Relaxed structures: I41/amd Mo2N(001) on Fm-3m CrN(100)

2 cells of Mo2N(001) on 2 of CrN(100), with [1-10] along [01-1]; the film is strained by −0.8% and −4.2% in the plane and +3.8% along its normal. The learned potential PET-MAD placed the film on the substrate, for up to three pairs of terminations. DFT then relaxed up to 6 Å on each side of the interface, with the rest of the substrate held and the rest of the film rigid, and the same atoms of each slab alone.

The interface (44 Cr, 24 Mo and 56 N atoms), relaxed in r2SCAN+rVV10:
124
Lattice="0 5.7655 0 -5.9706 0 0 0 0 48" pbc="T T F"
N -4.478 0.397 7.331
N -1.493 0.397 7.331
Cr -2.985 1.839 7.331
Cr 0 1.839 7.331
N -4.478 3.28 7.331
N -1.493 3.28 7.331
Cr -2.985 4.721 7.331
Cr 0 4.721 7.331
Cr -4.478 0.502 9.403
Cr -1.493 0.502 9.403
N -2.985 1.943 9.403
N 0 1.943 9.403
Cr -4.478 3.385 9.403
Cr -1.493 3.385 9.403
N -2.985 4.826 9.403
N 0 4.826 9.403
N -4.478 0.606 11.476
N -1.493 0.606 11.476
Cr -2.985 2.048 11.476
Cr 0 2.048 11.476
N -4.478 3.489 11.476
N -1.493 3.489 11.476
Cr -2.985 4.93 11.476
Cr 0 4.93 11.476
Cr -4.478 0.711 13.548
Cr -1.493 0.711 13.548
N -2.985 2.152 13.548
N 0 2.152 13.548
Cr -4.478 3.593 13.548
Cr -1.493 3.593 13.548
N -2.985 5.035 13.548
N 0 5.035 13.548
N -4.478 0.815 15.62
N -1.493 0.815 15.62
Cr -2.985 2.256 15.62
Cr 0 2.256 15.62
N -4.478 3.698 15.62
N -1.493 3.698 15.62
Cr -2.985 5.139 15.62
Cr 0 5.139 15.62
Cr -4.478 0.919 17.693
Cr -1.493 0.919 17.693
N -2.985 2.361 17.693
N 0 2.361 17.693
Cr -4.478 3.802 17.693
Cr -1.493 3.802 17.693
N -2.985 5.244 17.693
N 0 5.244 17.693
N -4.478 1.024 19.765
N -1.493 1.024 19.765
Cr -2.985 2.465 19.765
Cr 0 2.465 19.765
N -4.478 3.906 19.765
N -1.493 3.906 19.765
Cr -2.985 5.348 19.765
Cr 0 5.348 19.765
Cr -4.478 1.128 21.837
Cr -1.493 1.128 21.837
N -2.985 2.57 21.837
N 0 2.57 21.837
Cr -4.478 4.011 21.837
Cr -1.493 4.011 21.837
N -2.985 5.452 21.837
N 0 5.452 21.837
N -4.476 1.231 23.913
N -1.492 1.231 23.913
Cr -5.97 2.679 23.894
Cr -2.984 2.68 23.886
N -4.478 4.113 23.912
N -1.491 4.114 23.913
Cr -5.97 5.563 23.886
Cr -2.984 5.562 23.894
Cr -4.476 1.337 25.958
Cr -1.492 1.339 25.953
N -5.968 2.777 25.986
N -2.984 2.77 25.966
Cr -4.478 4.221 25.953
Cr -1.491 4.22 25.958
N -5.969 5.652 25.965
N -2.983 5.66 25.987
Cr -5.967 0.026 27.958
Cr -2.982 0.012 28.035
Cr -5.967 2.894 28.037
Cr -2.982 2.909 27.958
N -4.472 1.45 28.077
N -1.491 1.449 28.062
N -4.476 4.332 28.061
N -1.486 4.333 28.077
N -5.966 0.001 30.04
N -2.98 2.883 30.04
Mo -1.482 1.447 30.194
Mo -4.471 4.326 30.194
Mo -4.473 1.442 30.252
Mo -1.486 4.325 30.252
Mo -5.961 2.879 32.003
Mo -2.976 5.764 32.002
Mo -2.963 2.87 32.145
Mo -5.949 5.752 32.145
N -1.473 1.429 32.366
N -4.458 4.312 32.365
N -5.95 2.868 34.135
N -2.964 5.751 34.134
Mo -4.455 1.427 34.281
Mo -1.471 4.311 34.281
Mo -1.466 1.421 34.458
Mo -4.452 4.303 34.457
Mo -2.953 2.858 36.15
Mo -5.938 5.74 36.15
Mo -5.956 2.863 36.318
Mo -2.97 5.745 36.318
N -4.457 1.429 36.389
N -1.472 4.311 36.389
N -2.96 2.86 38.261
N -5.945 5.743 38.261
Mo -1.468 1.432 38.398
Mo -4.454 4.315 38.398
Mo -4.458 1.423 38.528
Mo -1.473 4.306 38.528
Mo -5.901 2.823 40.278
Mo -3.016 2.881 40.29
Mo -2.915 5.706 40.278
Mo -0.03 5.764 40.29
N -1.503 1.468 40.638
N -4.488 4.351 40.638

The strained slab of I41/amd Mo2N(001) alone (24 Mo and 12 N atoms), relaxed in r2SCAN+rVV10:
36
Lattice="0 5.7655 0 -5.9706 0 0 0 0 24" pbc="T T F"
N -2.924 2.825 6.635
N -5.909 5.708 6.635
Mo -4.414 1.381 7.017
Mo -1.431 1.383 6.968
Mo -4.417 4.266 6.968
Mo -1.428 4.263 7.018
Mo -5.905 2.822 8.697
Mo -2.92 5.705 8.697
Mo -2.926 2.826 8.845
Mo -5.911 5.71 8.845
N -1.433 1.386 9.015
N -4.418 4.269 9.015
N -5.909 2.824 10.865
N -2.924 5.707 10.865
Mo -4.416 1.384 10.998
Mo -1.431 4.267 10.999
Mo -1.436 1.387 11.169
Mo -4.422 4.269 11.169
Mo -2.92 2.822 12.863
Mo -5.905 5.704 12.863
Mo -5.923 2.827 13.031
Mo -2.938 5.709 13.031
N -4.424 1.393 13.102
N -1.439 4.275 13.102
N -2.927 2.824 14.975
N -5.912 5.707 14.975
Mo -1.435 1.396 15.112
Mo -4.421 4.279 15.112
Mo -4.426 1.387 15.242
Mo -1.44 4.27 15.242
Mo -5.868 2.787 16.992
Mo -2.983 2.845 17.004
Mo -5.968 5.728 17.004
Mo -2.883 5.67 16.992
N -1.47 1.432 17.352
N -4.456 4.315 17.352
